Relaxed crystal structures

ThZrO4 (R-3m), relaxed in r2SCAN:
{"group": "R-3m", "cell": {"a": 3.831, "c": 18.151}, "sites": [["Th", "3a", 0, 0, 0], ["Zr", "3b", 0, 0, 0.5], ["O", "6c", 0, 0, 0.1321], ["O", "6c", 0, 0, 0.3809]]}

ThPoO4 (P4/mmm), relaxed in r2SCAN:
{"group": "P4/mmm", "cell": {"a": 3.917, "c": 5.515}, "sites": [["Th", "1a", 0, 0, 0], ["Po", "1d", 0.5, 0.5, 0.5], ["O", "4i", 0, 0.5, 0.255]]}

InPaO4 (P4/mmm), relaxed in r2SCAN:
{"group": "P4/mmm", "cell": {"a": 3.767, "c": 5.249}, "sites": [["In", "1a", 0, 0, 0], ["Pa", "1d", 0.5, 0.5, 0.5], ["O", "4i", 0, 0.5, 0.253]]}

PrPaO4 (P4/mmm), relaxed in r2SCAN:
{"group": "P4/mmm", "cell": {"a": 3.853, "c": 5.582}, "sites": [["Pr", "1a", 0, 0, 0], ["Pa", "1d", 0.5, 0.5, 0.5], ["O", "4i", 0, 0.5, 0.271]]}

SmPaO4 (P4/mmm), relaxed in r2SCAN:
{"group": "P4/mmm", "cell": {"a": 3.824, "c": 5.474}, "sites": [["Sm", "1a", 0, 0, 0], ["Pa", "1d", 0.5, 0.5, 0.5], ["O", "4i", 0, 0.5, 0.2655]]}
